Relaxed point defects in LiNd5S8 (I-4)

Each is one defect in a periodic cell, named by the atoms that it adds and removes. Nearby atoms may have rearranged, and its site needn't be the most stable one. Unless it was free, the lattice is the bulk crystal's, which may come from another functional.

S in place of one Nd atom (Li4Nd19S33, charge -5), relaxed in r2SCAN:
56
Lattice="-8.5341 8.5341 0 8.5341 8.5341 0 0 8.5341 -8.6206" pbc="T T T"
S 0.751 19.743 -8.388
Li 0.09 8.886 -8.174
S 2.816 16.504 -8.223
S -5.862 16.559 -8.174
S -2.798 17.628 -8.202
S 6.032 17.599 -8.081
Nd 5.433 14.912 -7.552
Nd -3.264 14.912 -7.534
Nd -5.256 19.204 -7.546
Nd 3.258 19.217 -7.329
S -2.695 12.141 -7.071
S 2.755 13.436 -7.059
S -5.819 13.525 -7.067
S -2.597 20.657 -7.075
Nd -0.003 12.781 -6.425
Nd 0.086 21.302 -6.284
S 0.663 10.068 -6.041
S -0.75 15.523 -5.993
S -0.64 6.943 -5.866
S 0.653 18.53 -5.684
Nd 2.093 7.581 -5.455
Nd 2.104 16.028 -5.467
Nd -2.143 18.123 -5.462
Nd -2.028 9.695 -5.315
S 3.741 10.182 -4.789
Li 3.827 12.854 -4.78
S 4.799 15.333 -4.792
S -3.749 15.605 -4.776
S -4.814 9.93 -4.656
S 1.4 13.677 -4.172
S -2.026 12.367 -4.025
S 7.067 12.135 -3.86
S -6.854 13.297 -3.884
Li -4.32 13.024 -3.837
Nd -1.213 6.31 -3.156
Nd -1.164 14.9 -3.238
Nd -7.354 10.634 -3.102
S 1.495 7.701 -2.715
S -1.753 8.939 -2.667
S 0.613 11.166 -2.702
S 1.502 16.414 -2.688
S -1.636 17.664 -2.693
Nd 4.146 8.566 -2.267
Nd -4.39 8.429 -2.073
S -3.689 14.438 -1.651
S -3.734 5.704 -1.618
S -4.794 11.272 -1.634
S 3.798 11.113 -1.396
Nd 1.898 13.228 -1.405
Nd -1.701 11.487 -1.282
Li 0.845 9.372 -1.236
Nd 2.095 5.375 -1.126
Nd 6.473 11.626 -1.117
S -0.6 14.217 -0.516
S 0.667 2.725 -0.413
S -0.653 5.699 -0.437

S in place of one Nd atom (Li4Nd19S33, charge +2, atomic moments summing to 0.7 μB), loosely relaxed in r2SCAN:
56
Lattice="-8.5341 8.5341 0 8.5341 8.5341 0 0 8.5341 -8.6206" pbc="T T T"
Li 0.16 8.696 -8.344
S -5.763 16.445 -8.15
S -2.707 17.701 -8.19
S 2.608 15.943 -8.07
S 5.595 17.872 -8.146
Nd -3.153 15.029 -7.599
Nd 2.956 10.645 -7.498
Nd 5.527 15.041 -7.533
Nd 2.917 19.018 -7.542
S 2.845 14.067 -7.187
S -5.616 13.243 -7.026
S -2.828 20.76 -6.961
S -2.245 12.415 -6.827
Nd -0.003 21.274 -6.488
S -0.456 13.172 -6.079
S -0.505 15.234 -6.073
S -0.582 6.954 -6.02
S 0.626 9.977 -5.971
S 0.524 18.394 -5.927
Nd -2.119 9.688 -5.408
Nd -6.367 15.965 -5.403
Nd -2.293 18.296 -5.411
Nd 2.209 15.95 -5.171
S -4.908 10.139 -4.757
S -3.574 15.546 -4.798
S 3.589 10.102 -4.717
S 4.941 15.65 -4.729
Li -4.555 12.743 -4.633
S -7.024 13.364 -4.035
S 6.963 12.171 -3.903
Li 4.254 12.689 -3.794
S 1.685 13.426 -3.838
S -1.517 12.1 -3.747
Nd -1.167 6.386 -3.303
Nd 1.094 10.719 -3.266
Nd -1.099 14.866 -3.155
Nd 1.063 19.159 -3.215
S 1.584 7.901 -2.674
S -1.532 9.184 -2.675
S -1.545 17.679 -2.726
S 1.528 16.432 -2.557
Nd 4.319 8.527 -2.267
Nd -4.241 8.581 -2.128
S -3.666 5.796 -1.668
S 3.622 11.215 -1.581
S -4.947 11.259 -1.582
S -3.619 14.38 -1.617
Nd 2.029 5.251 -1.327
Nd -2.047 3.23 -1.099
Nd 2.128 13.854 -1.081
Nd -2.18 11.704 -1.031
S -0.619 5.882 -0.635
S 0.606 2.702 -0.492
Li -0.361 8.464 -0.53
S 0.568 11.179 -0.398
S -0.597 14.265 -0.407

S in place of one Nd atom (Li4Nd19S33, charge -2, atomic moments summing to 0.7 μB), loosely relaxed in r2SCAN:
56
Lattice="-8.5341 8.5341 0 8.5341 8.5341 0 0 8.5341 -8.6206" pbc="T T T"
Li 0.063 8.89 -8.174
S -5.867 16.453 -8.238
S 2.818 16.46 -8.221
S -2.817 17.656 -8.217
S 5.927 17.66 -8.165
Nd -3.206 14.937 -7.512
Nd 5.402 14.947 -7.542
Nd -5.342 19.149 -7.539
Nd 3.322 19.171 -7.411
S -5.836 13.419 -7.13
S 2.768 13.42 -7.05
S -2.668 20.675 -7.059
S -2.676 12.161 -7.037
Nd 0.056 21.326 -6.464
Nd 0.037 12.779 -6.424
S 0.672 10.066 -6.005
S -0.699 15.54 -5.955
S -0.625 6.963 -5.937
S 0.697 18.614 -5.915
Nd 2.144 15.967 -5.476
Nd -2.139 18.158 -5.472
Nd 2.111 7.553 -5.396
Nd -2.041 9.636 -5.36
S 3.734 10.11 -4.796
S 4.86 15.449 -4.773
S -3.721 15.537 -4.755
S -4.818 10.006 -4.683
Li 3.797 12.7 -4.712
S 1.451 13.557 -4.08
S -1.721 12.262 -3.984
Li -4.227 13.039 -3.961
S -6.89 13.369 -3.952
S 7.092 12.163 -3.925
Nd -1.137 6.35 -3.222
Nd -7.387 10.695 -3.211
Nd -1.116 14.937 -3.212
S 1.485 7.804 -2.672
S -1.65 9.066 -2.653
S 1.517 16.438 -2.733
S -1.606 17.702 -2.717
Nd 4.144 8.617 -2.227
Nd -4.308 8.496 -2.147
S 0.775 11.398 -2.089
S -3.631 14.396 -1.665
S -3.609 5.805 -1.633
S -4.864 11.277 -1.646
S 3.712 11.277 -1.48
Nd 2.112 13.832 -1.309
Nd 2.122 5.373 -1.161
Nd -2.053 11.604 -1.183
Nd 6.467 11.687 -1.163
Li 0.149 8.349 -0.618
S 0.644 2.752 -0.461
S -0.596 5.806 -0.431
S -0.584 14.133 -0.447
S 0.562 10.756 -0.151

S in place of one Nd atom (Li4Nd19S33, charge -4, atomic moments summing to 0.7 μB), relaxed in r2SCAN:
56
Lattice="-8.5341 8.5341 0 8.5341 8.5341 0 0 8.5341 -8.6206" pbc="T T T"
S 0.743 19.653 -8.543
S -5.869 16.532 -8.185
S 2.826 16.475 -8.227
S -2.796 17.644 -8.206
Li 0.091 8.891 -8.143
S 5.992 17.614 -8.109
Nd -3.237 14.921 -7.53
Nd 5.417 14.923 -7.537
Nd -5.28 19.187 -7.536
Nd 3.287 19.184 -7.381
S -2.686 12.145 -7.078
S 2.756 13.429 -7.052
S -5.806 13.491 -7.072
S -2.619 20.667 -7.068
Nd 0.001 12.776 -6.433
Nd 0.082 21.306 -6.367
S 0.66 10.082 -5.967
S -0.728 15.522 -5.982
S -0.63 6.949 -5.888
S 0.674 18.56 -5.772
Nd 2.114 16.004 -5.473
Nd -2.132 18.133 -5.462
Nd 2.112 7.56 -5.437
Nd -2.056 9.673 -5.335
S 3.746 10.15 -4.791
S 4.82 15.377 -4.776
S -3.731 15.58 -4.768
S -4.826 9.948 -4.669
Li 3.766 12.802 -4.727
S 1.416 13.621 -4.139
S -1.941 12.335 -4.024
S 7.087 12.143 -3.891
Li -4.277 13.024 -3.891
S -6.867 13.315 -3.908
Nd -1.184 6.318 -3.182
Nd -1.134 14.911 -3.232
Nd -7.367 10.645 -3.146
S 1.516 7.721 -2.713
S -1.716 8.987 -2.658
S 1.508 16.407 -2.705
S -1.613 17.674 -2.703
S 0.637 11.261 -2.433
Nd 4.165 8.577 -2.242
Nd -4.369 8.444 -2.09
S -3.702 5.736 -1.621
S -4.817 11.269 -1.638
S -3.651 14.402 -1.648
S 3.799 11.163 -1.441
Nd 1.981 13.399 -1.33
Li 0.46 9.096 -1.173
Nd -1.858 11.586 -1.241
Nd 2.108 5.364 -1.135
Nd 6.483 11.648 -1.134
S -0.588 14.21 -0.47
S 0.669 2.716 -0.418
S -0.632 5.724 -0.449

Li in place of one S atom (Li5Nd20S31, charge +1), relaxed in r2SCAN:
56
Lattice="-8.5341 8.5341 0 8.5341 8.5341 0 0 8.5341 -8.6206" pbc="T T T"
Li 0.014 17.091 -8.525
S 2.717 16.488 -8.183
S -2.719 17.696 -8.179
S 5.82 17.698 -8.174
S -5.916 16.572 -8.078
Nd -3.125 14.955 -7.471
Nd 5.394 15.003 -7.48
Nd -5.21 19.246 -7.485
Nd 3.157 19.206 -7.492
Li 0.471 9.206 -7.175
S -2.72 12.169 -6.97
S -5.798 13.465 -6.992
S 2.737 13.46 -6.984
S -2.673 20.737 -6.979
Nd 0.011 12.786 -6.447
Nd 0.017 21.409 -6.429
S -0.608 15.528 -5.952
S -0.559 7.2 -5.89
S 0.625 18.664 -5.903
Nd 2.165 15.959 -5.41
Nd -2.164 18.222 -5.398
Nd -2.224 9.676 -5.349
Nd -6.258 15.859 -5.318
S -4.899 10.108 -4.678
S 3.559 10.073 -4.71
S -3.578 15.561 -4.682
S 4.89 15.556 -4.697
Li 4.212 12.834 -4.202
Li -4.243 12.67 -4.124
S -1.536 12.171 -3.892
S 6.995 12.228 -3.864
S -6.984 13.411 -3.864
S 1.553 13.405 -3.897
Nd -1.128 14.866 -3.256
Nd -1.093 6.415 -3.163
Nd -7.443 10.715 -3.172
Nd 1.09 10.688 -3.205
S 1.546 7.903 -2.655
S 1.538 16.442 -2.671
S -1.536 17.725 -2.685
S -1.551 9.194 -2.644
Nd -4.276 8.574 -2.115
Nd 4.27 8.578 -2.12
S -3.642 5.872 -1.571
S -4.943 11.315 -1.606
S 3.64 11.294 -1.593
S -3.613 14.384 -1.596
Nd -2.099 3.165 -1.067
Nd 2.145 5.439 -1.078
Nd -2.082 11.708 -1.097
Nd 2.106 13.916 -1.1
Li -0.175 16.88 -0.875
S -0.587 5.737 -0.409
S 0.623 11.305 -0.416
S -0.601 14.41 -0.414
S 0.549 2.493 -0.186

Li in place of one S atom (Li5Nd20S31, charge +3), loosely relaxed in r2SCAN:
56
Lattice="-8.5341 8.5341 0 8.5341 8.5341 0 0 8.5341 -8.6206" pbc="T T T"
Li 0.067 16.89 -8.298
S -2.686 17.707 -8.192
S 5.931 17.673 -8.157
S -5.797 16.483 -8.12
S 2.801 16.483 -8.145
Nd -5.225 19.212 -7.575
Nd 5.419 14.957 -7.465
Nd 3.243 19.229 -7.513
Li 0.449 8.862 -7.389
Nd -3.126 14.972 -7.445
S -2.651 12.163 -6.967
S 2.786 13.442 -6.994
S -5.723 13.453 -6.937
S -2.693 20.697 -6.922
Nd 0.114 12.749 -6.421
Nd 0.062 21.395 -6.423
S -0.587 7.097 -5.89
S -0.584 15.508 -5.946
S 0.761 18.615 -5.922
S 1.225 10.134 -5.634
Nd -1.924 18.285 -5.482
Nd 2.21 15.943 -5.379
Nd -2.143 9.7 -5.34
Nd -6.331 15.791 -5.314
S -3.664 16.136 -4.775
S -4.81 10.069 -4.69
S 4.939 15.562 -4.669
Li -4.357 12.461 -3.966
S -1.505 12.191 -3.867
S 7.082 12.233 -3.873
Li 4.266 13.3 -3.794
S -6.913 13.399 -3.846
S 1.591 13.408 -3.817
Nd -7.398 10.707 -3.157
Nd -1.066 14.903 -3.243
Nd -1.033 6.425 -3.127
Nd 1.028 10.707 -2.949
S 1.656 7.936 -2.655
S 1.554 16.451 -2.657
S -1.533 17.765 -2.741
S -1.5 9.214 -2.622
Nd -4.223 8.531 -2.121
Nd 4.359 8.492 -1.981
S 3.694 11.209 -1.76
S -3.577 5.824 -1.567
S -4.89 11.295 -1.617
S -3.54 14.329 -1.648
Nd -2.046 3.172 -1.072
Nd 2.195 5.457 -1.076
Nd -2.067 11.723 -1.041
Nd 2.129 13.976 -1.042
Li -0.271 16.985 -0.979
S -0.517 5.736 -0.387
S -0.573 14.448 -0.395
S 0.596 2.462 -0.287
S 0.661 11.387 -0.279

Li in place of one S atom (Li5Nd20S31, charge +2, atomic moments summing to 0.3 μB), relaxed in r2SCAN:
56
Lattice="-8.5341 8.5341 0 8.5341 8.5341 0 0 8.5341 -8.6206" pbc="T T T"
Li 0.017 17.087 -8.5
S 2.727 16.483 -8.187
S -2.714 17.706 -8.188
S 5.82 17.707 -8.175
S -5.895 16.559 -8.064
Nd -3.122 14.962 -7.481
Nd 5.393 15.012 -7.485
Nd 3.153 19.206 -7.502
Nd -5.179 19.252 -7.532
Li 0.47 9.101 -7.226
S -2.721 12.178 -6.961
S -5.796 13.454 -6.99
S 2.739 13.453 -6.984
S -2.675 20.743 -6.982
Nd 0.013 12.833 -6.44
Nd 0.018 21.407 -6.425
S -0.604 15.544 -5.961
S -0.522 7.254 -5.871
S 0.618 18.668 -5.905
Nd -2.273 9.699 -5.351
Nd 2.175 15.958 -5.408
Nd -2.163 18.234 -5.402
Nd -6.217 15.793 -5.301
S 3.458 10.058 -4.773
S -4.919 10.095 -4.682
S -3.55 15.575 -4.678
S 4.901 15.562 -4.7
Li 4.202 12.837 -4.19
Li -4.266 12.659 -4.109
S -1.517 12.171 -3.903
S 6.995 12.234 -3.867
S -6.983 13.4 -3.853
S 1.544 13.396 -3.895
Nd -1.112 14.878 -3.251
Nd -1.089 6.427 -3.16
Nd -7.456 10.711 -3.167
Nd 1.073 10.69 -3.137
S 1.551 7.9 -2.657
S -1.549 9.212 -2.651
S 1.532 16.439 -2.668
S -1.544 17.737 -2.692
Nd -4.273 8.567 -2.121
Nd 4.27 8.573 -2.112
S -3.638 5.869 -1.574
S -4.934 11.321 -1.634
S 3.642 11.291 -1.609
S -3.603 14.381 -1.604
Nd -2.102 3.166 -1.056
Nd 2.153 5.453 -1.076
Nd -2.089 11.725 -1.1
Nd 2.111 13.925 -1.095
Li -0.199 16.875 -0.896
S -0.583 5.727 -0.408
S 0.623 11.308 -0.404
S -0.6 14.413 -0.402
S 0.553 2.461 -0.119

Li in place of one Nd atom (Li5Nd19S32, charge -2), relaxed in r2SCAN:
56
Lattice="-8.5341 8.5341 0 8.5341 8.5341 0 0 8.5341 -8.6206" pbc="T T T"
S -5.883 16.465 -8.203
S 2.73 16.479 -8.2
S -2.811 17.666 -8.2
S 5.863 17.66 -8.151
Li 0.013 8.707 -8.127
Nd 3.168 10.648 -7.511
Nd -3.192 14.94 -7.507
Nd 5.375 14.944 -7.516
Nd 3.176 19.195 -7.484
S -2.702 20.682 -7.059
S -2.723 12.157 -7.036
S 2.701 13.443 -7.013
S -5.824 13.464 -7.01
Nd 0.015 21.293 -6.487
Nd -0.016 12.758 -6.415
S -0.642 6.964 -5.931
S 0.654 10.072 -5.897
S -0.677 15.487 -5.909
S 0.665 18.595 -5.891
Nd -2.126 18.159 -5.463
Nd 2.121 7.471 -5.389
Nd 2.126 15.925 -5.417
Nd -2.13 9.682 -5.343
S 3.735 10.109 -4.757
S -4.873 10.042 -4.707
S -3.704 15.544 -4.738
S 4.854 15.492 -4.745
Li 4.035 12.678 -4.179
Li -4.256 12.89 -4.051
S 7.004 12.189 -3.904
S -1.783 12.268 -3.927
S 1.464 13.343 -3.915
S -6.968 13.386 -3.895
Li 1.579 10.831 -3.641
Nd -1.142 6.374 -3.193
Nd -7.416 10.667 -3.186
Nd -1.153 14.898 -3.181
S 1.492 7.896 -2.694
S 1.508 16.391 -2.717
S -1.598 17.703 -2.706
S -1.64 9.114 -2.639
Nd 4.196 8.578 -2.185
Nd -4.328 8.505 -2.134
S -3.667 5.8 -1.62
S -4.885 11.268 -1.612
S 3.685 11.261 -1.575
S -3.664 14.389 -1.62
Nd -1.997 11.62 -1.151
Nd 2.061 13.79 -1.169
Nd 2.089 5.403 -1.124
Nd 6.439 11.679 -1.116
Li 0.351 8.814 -0.692
S 0.616 2.71 -0.407
S -0.631 5.776 -0.425
S 0.671 11.248 -0.363
S -0.618 14.294 -0.425

Nd in place of one S atom (Li4Nd21S31, charge +1, atomic moments summing to 1 μB), relaxed in r2SCAN:
56
Lattice="-8.5341 8.5341 0 8.5341 8.5341 0 0 8.5341 -8.6206" pbc="T T T"
S 2.763 16.508 -8.197
S -2.702 17.708 -8.187
S 5.838 17.703 -8.152
S -5.764 16.545 -8.069
Nd 0.128 8.966 -7.614
Nd 3.363 10.765 -7.475
Nd 3.183 19.236 -7.465
Nd -3.125 14.958 -7.447
Nd 5.359 14.979 -7.444
S -2.728 12.18 -6.989
S -5.81 13.474 -7.003
S 2.767 13.489 -6.953
S -2.644 20.752 -6.989
Nd 0.007 12.79 -6.46
Nd 0.035 21.409 -6.396
S -0.634 15.532 -5.919
S 0.625 18.671 -5.923
S -0.62 7.067 -5.751
Nd 2.144 15.985 -5.446
Nd -2.149 18.223 -5.425
Nd -2.279 9.678 -5.261
Nd -6.256 15.859 -5.283
S -4.957 10.107 -4.672
S 3.586 10.066 -4.702
S -3.594 15.562 -4.658
S 4.86 15.556 -4.671
Li 4.181 12.871 -4.184
S -1.528 12.112 -3.891
S 6.997 12.225 -3.881
Li -4.407 12.647 -3.872
S 1.527 13.42 -3.897
S -6.944 13.404 -3.836
Nd 1.1 10.689 -3.264
Nd -1.224 14.767 -3.328
Nd -7.444 10.724 -3.182
Nd -1.107 6.369 -3.088
S 1.618 16.448 -2.703
S -1.557 17.753 -2.705
S 1.53 7.911 -2.622
S -1.508 9.168 -2.6
Nd -4.244 8.566 -2.127
Nd 4.269 8.578 -2.123
S -3.632 5.847 -1.562
S -4.908 11.301 -1.63
S 3.644 11.287 -1.595
S -3.6 14.357 -1.582
Li -0.181 16.573 -1.426
Nd -2.122 3.201 -1.09
Nd -2.095 11.642 -1.079
Nd 2.116 13.906 -1.118
Nd 2.126 5.429 -1.044
S 0.626 11.348 -0.456
S -0.605 5.797 -0.355
S -0.541 14.592 -0.352
S 0.665 2.799 -0.317
Li 0.047 8.668 -0.262

Nd in place of one S atom (Li4Nd21S31, charge +3), relaxed in r2SCAN:
56
Lattice="-8.5341 8.5341 0 8.5341 8.5341 0 0 8.5341 -8.6206" pbc="T T T"
Li -0.087 8.997 -8.274
S -5.813 16.575 -8.165
S 2.658 16.616 -8.178
S -2.798 17.818 -8.172
S 5.76 17.789 -8.19
Li 1.031 15.119 -7.615
Nd 3.086 10.766 -7.514
Nd -3.242 15.06 -7.487
Nd 3.194 19.353 -7.477
Nd 5.245 15.077 -7.411
S -2.779 12.282 -7.014
S -5.867 13.567 -7.007
S 2.625 13.587 -7.024
S -2.788 20.85 -7.029
Nd -0.055 21.432 -6.454
Nd -0.088 12.792 -6.403
S -0.685 7.083 -6.09
S 0.595 18.69 -6.066
S 0.595 10.129 -5.958
S -0.615 15.652 -6.022
Nd 2.102 7.546 -5.425
Nd -2.225 9.73 -5.397
Nd -2.239 18.342 -5.393
Nd 2.196 16.118 -5.237
S -4.93 10.187 -4.689
S 3.608 10.219 -4.73
Li -4.282 12.986 -4.689
S -3.693 15.639 -4.725
S 4.893 15.663 -4.642
Li 4.347 12.859 -4.501
S -7.051 13.507 -3.966
S -1.583 12.3 -3.936
S 6.949 12.292 -3.928
S 1.478 13.562 -3.916
Nd -1.132 6.455 -3.292
Nd 1.117 10.865 -3.268
Nd -1.105 15.062 -3.278
Nd -7.52 10.773 -3.217
S 1.484 8.03 -2.654
S -1.578 17.826 -2.696
S -1.539 9.302 -2.631
S 1.494 16.538 -2.597
Nd 4.255 8.658 -2.164
Nd -4.306 8.633 -2.095
S -3.596 5.931 -1.593
S -5.01 11.356 -1.643
S 3.572 11.371 -1.609
S -3.46 14.523 -1.56
Nd 2.255 5.36 -1.322
Nd -2.295 11.874 -1.187
Nd 2.167 14.028 -1.171
Nd 6.361 11.796 -1.137
S -0.525 5.974 -0.506
S 0.495 11.67 -0.539
S 0.55 2.856 -0.429
Nd -0.079 8.913 -0.17

Nd in place of one S atom (Li4Nd21S31, charge +5), loosely relaxed in r2SCAN:
56
Lattice="-8.5341 8.5341 0 8.5341 8.5341 0 0 8.5341 -8.6206" pbc="T T T"
Li -0.029 9.08 -8.292
S -5.798 16.565 -8.197
S 2.66 16.624 -8.16
S -2.797 17.827 -8.191
S 5.748 17.784 -8.185
Li 1.053 15.107 -7.609
Nd 3.082 10.77 -7.495
Nd -3.239 15.055 -7.477
Nd 5.186 15.088 -7.361
Nd 3.227 19.363 -7.435
S -2.757 20.872 -7.066
S -2.783 12.28 -7.011
S -5.868 13.571 -7.014
S 2.634 13.588 -7.019
Nd -0.089 12.782 -6.434
Nd -0.032 21.383 -6.385
S -0.694 7.036 -6.17
S -0.623 15.667 -6.07
S 0.602 18.668 -6.058
S 0.589 10.119 -5.956
Nd 2.108 7.537 -5.449
Nd -2.229 9.735 -5.409
Nd -2.259 18.344 -5.387
Nd 2.199 16.134 -5.213
S -4.935 10.165 -4.656
S 3.6 10.227 -4.719
Li -4.231 12.937 -4.669
S -3.687 15.642 -4.714
S 4.876 15.662 -4.614
Li 4.35 12.838 -4.487
S -7.051 13.514 -3.963
S -1.599 12.303 -3.945
S 6.955 12.282 -3.925
S 1.46 13.594 -3.922
Nd -1.119 15.057 -3.378
Nd -1.117 6.459 -3.312
Nd 1.098 10.895 -3.278
Nd -7.541 10.768 -3.198
S 1.493 8.046 -2.653
S -1.577 17.812 -2.701
S -1.533 9.291 -2.637
S 1.434 16.522 -2.562
Nd 4.267 8.67 -2.15
Nd -4.296 8.638 -2.099
S -3.573 5.898 -1.602
S -5.044 11.338 -1.639
S 3.529 11.353 -1.585
S -3.335 14.503 -1.495
Nd 2.249 5.359 -1.336
Nd -2.369 11.808 -1.234
Nd 2.262 14.047 -1.169
Nd 6.342 11.778 -1.143
S -0.517 5.998 -0.516
S 0.381 11.8 -0.542
S 0.55 2.899 -0.426
Nd -0.067 8.89 -0.164

Nd in place of one S atom (Li4Nd21S31, charge -1), relaxed in r2SCAN:
56
Lattice="-8.5341 8.5341 0 8.5341 8.5341 0 0 8.5341 -8.6206" pbc="T T T"
S 2.745 16.535 -8.206
S -2.693 17.695 -8.193
S -5.803 16.556 -8.061
S 5.877 17.71 -8.142
Nd 0.142 9.103 -7.502
Nd 3.23 19.231 -7.46
Nd -5.164 19.322 -7.528
Nd -3.111 14.938 -7.432
Nd 5.424 14.993 -7.415
S -2.761 12.18 -6.988
S -5.815 13.459 -7.01
S -2.651 20.75 -6.975
S 2.79 13.494 -6.944
Nd 0.005 12.748 -6.449
Nd 0.032 21.409 -6.395
S -0.634 15.539 -5.915
S 0.605 18.674 -5.93
S -0.608 7.062 -5.762
Nd 2.122 15.985 -5.461
Nd -2.161 18.228 -5.432
Nd -6.258 15.835 -5.303
Nd -2.318 9.679 -5.231
S 3.585 10.049 -4.712
S -5.014 10.066 -4.675
S 4.845 15.535 -4.675
S -3.602 15.528 -4.645
Li 4.197 12.827 -4.278
S -1.566 12.141 -3.877
S 6.986 12.226 -3.883
Li -4.381 12.696 -3.895
S 1.522 13.41 -3.894
S -6.93 13.394 -3.835
Nd 1.063 10.665 -3.34
Nd -1.203 14.791 -3.313
Nd -7.451 10.716 -3.173
Nd -1.082 6.359 -3.066
S 1.578 16.434 -2.692
S -1.558 17.739 -2.695
S 1.525 7.905 -2.64
S -1.494 9.145 -2.605
Nd -4.243 8.565 -2.164
Nd 4.253 8.592 -2.136
S -4.882 11.316 -1.683
S -3.63 5.863 -1.553
S 3.654 11.298 -1.605
S -3.596 14.386 -1.55
Li -0.201 16.596 -1.307
Nd -2.078 3.164 -1.067
Nd -2.111 11.664 -1.068
Nd 2.132 13.889 -1.127
Nd 2.134 5.426 -1.029
S 0.621 11.306 -0.495
S -0.553 14.503 -0.379
S 0.726 2.835 -0.341
S -0.614 5.767 -0.341
Li 0.037 8.778 -0.246

Nd in place of one S atom (Li4Nd21S31, charge -3), loosely relaxed in r2SCAN:
56
Lattice="-8.5341 8.5341 0 8.5341 8.5341 0 0 8.5341 -8.6206" pbc="T T T"
S 2.336 16.747 -8.274
S 5.78 17.644 -8.266
S -1.995 17.684 -8.278
Li -0.263 9.08 -8.219
S -5.455 16.549 -8.191
Li -0.016 16.338 -8.094
Nd -3.002 15.068 -7.583
Nd 5.512 14.827 -7.485
Nd 3.086 10.816 -7.433
S -6.094 13.229 -7.168
Nd 3.523 19.155 -7.213
S 2.719 13.607 -7.099
S -2.718 12.287 -7.039
S -2.832 20.599 -6.975
Nd 0.013 12.851 -6.56
S -0.652 7.15 -6.098
S 0.61 10.093 -6.06
Nd -0.196 21.461 -6.128
S -0.644 15.509 -5.865
S 0.635 18.68 -5.883
Nd -6.384 15.994 -5.571
Nd -2.165 9.673 -5.455
Nd -2.145 18.198 -5.488
Nd 2.148 15.984 -5.429
S -3.735 15.474 -4.831
S 4.85 15.466 -4.813
S 3.679 10.143 -4.689
Li 4.438 12.805 -4.697
S -4.875 10.023 -4.541
Li -4.049 13.046 -4.336
S -1.617 12.258 -3.998
S 1.535 13.423 -3.988
S 6.827 12.217 -3.807
S -7.029 13.378 -3.846
Nd 1.02 10.667 -3.377
Nd -1.035 6.416 -3.29
Nd -7.486 10.646 -3.172
Nd -0.991 14.885 -3.091
S 1.562 7.893 -2.861
S -1.555 9.166 -2.804
S 1.504 16.413 -2.658
S -1.593 17.659 -2.741
Nd -4.248 8.536 -2.246
Nd 4.201 8.624 -2.171
S -3.533 5.828 -1.632
S -5 11.232 -1.554
S -3.601 14.444 -1.617
S 3.222 11.257 -1.435
Nd -2.254 11.63 -1.269
Nd 2.239 14.017 -1.261
Nd 2.155 5.489 -1.216
Nd 6.232 11.724 -1.152
S 0.456 2.718 -0.459
S -0.56 5.772 -0.485
S -0.495 13.678 -0.427
Nd 0.703 10.911 -0.003

Nd in place of one S atom (Li4Nd21S31, charge +2, atomic moments summing to 0.5 μB), relaxed in r2SCAN:
56
Lattice="-8.5341 8.5341 0 8.5341 8.5341 0 0 8.5341 -8.6206" pbc="T T T"
S 2.767 16.498 -8.191
S -2.714 17.717 -8.171
S 5.806 17.704 -8.155
S -5.792 16.554 -8.082
Nd 0.064 8.942 -7.719
Nd -3.12 14.961 -7.455
Nd 5.326 14.972 -7.456
Nd 3.169 19.241 -7.458
Nd -5.159 19.271 -7.45
S -2.731 12.183 -6.981
S -5.813 13.491 -6.999
S 2.754 13.473 -6.957
S -2.646 20.756 -6.976
Nd 0 12.787 -6.442
Nd 0.037 21.41 -6.401
S -0.63 15.526 -5.932
S 0.626 18.673 -5.927
S -0.59 7.123 -5.761
Nd 2.152 15.971 -5.447
Nd -2.137 18.222 -5.408
Nd -2.279 9.678 -5.259
Nd -6.233 15.877 -5.287
S -4.95 10.109 -4.669
S 3.595 10.073 -4.685
S -3.582 15.574 -4.664
S 4.875 15.557 -4.676
Li 4.194 12.881 -4.185
S -1.524 12.1 -3.892
S 7.017 12.235 -3.87
Li -4.405 12.654 -3.862
S 1.528 13.401 -3.905
S -6.947 13.415 -3.838
Nd -1.229 14.747 -3.347
Nd -7.429 10.725 -3.205
Nd 1.112 10.687 -3.207
Nd -1.098 6.39 -3.093
S 1.63 16.438 -2.715
S -1.538 17.758 -2.677
S 1.544 7.911 -2.626
S -1.503 9.182 -2.586
Nd -4.241 8.576 -2.117
Nd 4.277 8.577 -2.12
S -3.63 5.852 -1.568
S -4.914 11.305 -1.611
S 3.637 11.292 -1.591
S -3.602 14.352 -1.599
Li -0.174 16.487 -1.475
Nd -2.096 11.664 -1.068
Nd 6.383 11.764 -1.094
Nd 2.125 13.906 -1.117
Nd 2.131 5.439 -1.049
S -0.603 5.798 -0.367
S 0.624 11.349 -0.435
S -0.561 14.551 -0.364
S 0.659 2.793 -0.287
Li 0.031 8.663 -0.24

Nd in place of one S atom (Li4Nd21S31, charge +4, atomic moments summing to 0.4 μB), loosely relaxed in r2SCAN:
56
Lattice="-8.5341 8.5341 0 8.5341 8.5341 0 0 8.5341 -8.6206" pbc="T T T"
Li -0.078 9.035 -8.278
S -5.804 16.569 -8.182
S 2.658 16.624 -8.168
S -2.793 17.826 -8.184
S 5.756 17.788 -8.192
Li 1.043 15.107 -7.613
Nd 3.09 10.764 -7.508
Nd -3.243 15.057 -7.482
Nd 3.209 19.358 -7.459
Nd 5.212 15.089 -7.389
S -2.76 20.872 -7.058
S -2.782 12.282 -7.016
S -5.871 13.568 -7.011
S 2.633 13.585 -7.03
Nd -0.09 12.79 -6.417
Nd -0.041 21.404 -6.413
S -0.686 7.058 -6.127
S 0.593 10.125 -5.959
S -0.613 15.657 -6.04
S 0.597 18.679 -6.048
Nd 2.114 7.545 -5.44
Nd -2.23 9.739 -5.407
Nd -2.248 18.334 -5.389
Nd 2.194 16.13 -5.225
S -4.931 10.187 -4.677
S 3.608 10.227 -4.727
Li -4.272 12.964 -4.683
S -3.687 15.643 -4.718
S 4.882 15.667 -4.633
Li 4.339 12.85 -4.473
S -7.054 13.512 -3.97
S -1.584 12.298 -3.947
S 6.949 12.285 -3.931
S 1.48 13.572 -3.928
Nd -1.131 6.454 -3.301
Nd 1.111 10.877 -3.273
Nd -1.103 15.055 -3.295
Nd -7.525 10.773 -3.198
S 1.485 8.036 -2.656
S -1.579 17.822 -2.695
S -1.537 9.292 -2.638
S 1.473 16.545 -2.589
Nd 4.256 8.662 -2.161
Nd -4.302 8.635 -2.097
S -3.596 5.916 -1.598
S -5.01 11.35 -1.639
S 3.556 11.363 -1.598
S -3.434 14.514 -1.53
Nd 2.246 5.357 -1.335
Nd -2.306 11.859 -1.219
Nd 2.176 14.041 -1.171
Nd 6.355 11.793 -1.142
S -0.526 5.988 -0.511
S 0.464 11.681 -0.525
S 0.556 2.882 -0.424
Nd -0.076 8.89 -0.16
